Relaxed crystal structures

TmAgTe2 (P-421m), relaxed in HSEsol:
{"group": "P-42_1m", "cell": {"a": 6.957, "c": 4.596}, "sites": [["Ag", "2a", 0, 0, 0], ["Tm", "2c", 0, 0.5, 0.1957], ["Te", "4e", 0.2016, 0.7016, 0.7093]]}

AgTe3 (Im-3m), relaxed in HSEsol:
{"group": "Im-3m", "cell": {"a": 6.024}, "sites": [["Ag", "2a", 0, 0, 0], ["Te", "6b", 0, 0.5, 0.5]]}

TmAgTe2 (R-3m), relaxed in HSEsol:
{"group": "R-3m", "cell": {"a": 4.294, "c": 20.693}, "sites": [["Ag", "3a", 0, 0, 0], ["Tm", "3b", 0, 0, 0.5], ["Te", "6c", 0, 0, 0.2504]]}

Ca2TmAgTe4 (Cmmm), relaxed in HSEsol:
{"group": "Cmmm", "cell": {"a": 12.371, "b": 8.724, "c": 4.376}, "sites": [["Ag", "2a", 0, 0, 0], ["Tm", "2b", 0.5, 0, 0], ["Ca", "4f", 0.25, 0.25, 0.5], ["Te", "4g", 0.2536, 0, 0], ["Te", "4j", 0, 0.2538, 0.5]]}

TmAgSn2Te4 (Cmmm), relaxed in r2SCAN:
{"group": "Cmmm", "cell": {"a": 12.448, "b": 8.862, "c": 4.416}, "sites": [["Ag", "2a", 0, 0, 0], ["Tm", "2b", 0.5, 0, 0], ["Sn", "4f", 0.25, 0.25, 0.5], ["Te", "4g", 0.2517, 0, 0], ["Te", "4j", 0, 0.2562, 0.5]]}

NaTm2AgTe4 (C2/m), relaxed in HSEsol:
{"group": "C2/m", "cell": {"a": 14.519, "b": 4.305, "c": 7.425, "beta": 99.35}, "sites": [["Ag", "2a", 0, 0, 0], ["Na", "2d", 0, 0.5, 0.5], ["Tm", "4i", 0.2454, 0, 0.7494], ["Te", "4i", 0.1326, 0, 0.37], ["Te", "4i", 0.627, 0, 0.8865]]}

Na3Tm5Ag2Te10 (C2/m), relaxed in HSEsol:
{"group": "C2/m", "cell": {"a": 37.183, "b": 4.304, "c": 8.715, "beta": 124.34}, "sites": [["Na", "2a", 0, 0, 0], ["Na", "4i", 0.2, 0, -0.0011], ["Ag", "4i", 0.5999, 0, -0.0013], ["Tm", "2c", 0, 0, 0.5], ["Tm", "4i", 0.5989, 0, 0.4946], ["Tm", "4i", 0.2001, 0, 0.4982], ["Te", "4i", 0.0979, 0, 0.74], ["Te", "4i", 0.8981, 0, 0.7458], ["Te", "4i", 0.4996, 0, 0.7396], ["Te", "4i", 0.2992, 0, 0.7396], ["Te", "4i", 0.6968, 0, 0.7305]]}

TmAgSn2Te4 (Cmmm), relaxed in HSEsol:
{"group": "Cmmm", "cell": {"a": 12.287, "b": 8.742, "c": 4.363}, "sites": [["Ag", "2a", 0, 0, 0], ["Tm", "2b", 0.5, 0, 0], ["Sn", "4f", 0.25, 0.25, 0.5], ["Te", "4g", 0.2509, 0, 0], ["Te", "4j", 0, 0.2548, 0.5]]}

TmAgTe2 (P-3m1), relaxed in HSEsol:
{"group": "P-3m1", "cell": {"a": 4.271, "c": 6.887}, "sites": [["Tm", "1a", 0, 0, 0], ["Ag", "1b", 0, 0, 0.5], ["Te", "2d", "1/3", "2/3", 0.253]]}

Na3Tm5Ag2Te10 (P-3m1), relaxed in HSEsol:
{"group": "P-3m1", "cell": {"a": 4.3, "c": 36.025}, "sites": [["Na", "1a", 0, 0, 0], ["Te", "2d", "1/3", "2/3", 0.0559], ["Tm", "2d", "1/3", "2/3", 0.8967], ["Te", "2c", 0, 0, 0.1514], ["Ag", "2d", "1/3", "2/3", 0.8017], ["Te", "2d", "1/3", "2/3", 0.2452], ["Tm", "2d", "1/3", "2/3", 0.7067], ["Te", "2c", 0, 0, 0.3407], ["Na", "2d", "1/3", "2/3", 0.3966], ["Te", "2d", "1/3", "2/3", 0.5475], ["Tm", "1b", 0, 0, 0.5]]}

Na3Tm5Ag2Te10 (P-3m1), relaxed in HSEsol:
{"group": "P-3m1", "cell": {"a": 4.341, "c": 36.818}, "sites": [["Na", "1a", 0, 0, 0], ["Te", "2d", "1/3", "2/3", 0.0544], ["Tm", "2d", "1/3", "2/3", 0.8995], ["Te", "2c", 0, 0, 0.1465], ["Ag", "2d", "1/3", "2/3", 0.1822], ["Te", "2d", "1/3", "2/3", 0.2545], ["Tm", "2d", "1/3", "2/3", 0.7008], ["Te", "2c", 0, 0, 0.3453], ["Na", "2d", "1/3", "2/3", 0.3996], ["Te", "2d", "1/3", "2/3", 0.546], ["Tm", "1b", 0, 0, 0.5]]}

LaAgTe2 (P-3m1), relaxed in r2SCAN:
{"group": "P-3m1", "cell": {"a": 4.507, "c": 7.181}, "sites": [["La", "1a", 0, 0, 0], ["Ag", "1b", 0, 0, 0.5], ["Te", "2d", "1/3", "2/3", 0.2672]]}

SmAgTe2 (P-3m1), relaxed in r2SCAN:
{"group": "P-3m1", "cell": {"a": 4.405, "c": 7.075}, "sites": [["Sm", "1a", 0, 0, 0], ["Ag", "1b", 0, 0, 0.5], ["Te", "2d", "1/3", "2/3", 0.2607]]}

NdAgTe2 (P-3m1), relaxed in r2SCAN:
{"group": "P-3m1", "cell": {"a": 4.442, "c": 7.112}, "sites": [["Nd", "1a", 0, 0, 0], ["Ag", "1b", 0, 0, 0.5], ["Te", "2d", "1/3", "2/3", 0.2643]]}

SmAgTe2 (P-3m1), relaxed in HSEsol:
{"group": "P-3m1", "cell": {"a": 4.353, "c": 6.967}, "sites": [["Sm", "1a", 0, 0, 0], ["Ag", "1b", 0, 0, 0.5], ["Te", "2d", "1/3", "2/3", 0.2626]]}

NdAgTe2 (P-3m1), relaxed in HSEsol:
{"group": "P-3m1", "cell": {"a": 4.387, "c": 7.006}, "sites": [["Nd", "1a", 0, 0, 0], ["Ag", "1b", 0, 0, 0.5], ["Te", "2d", "1/3", "2/3", 0.2661]]}
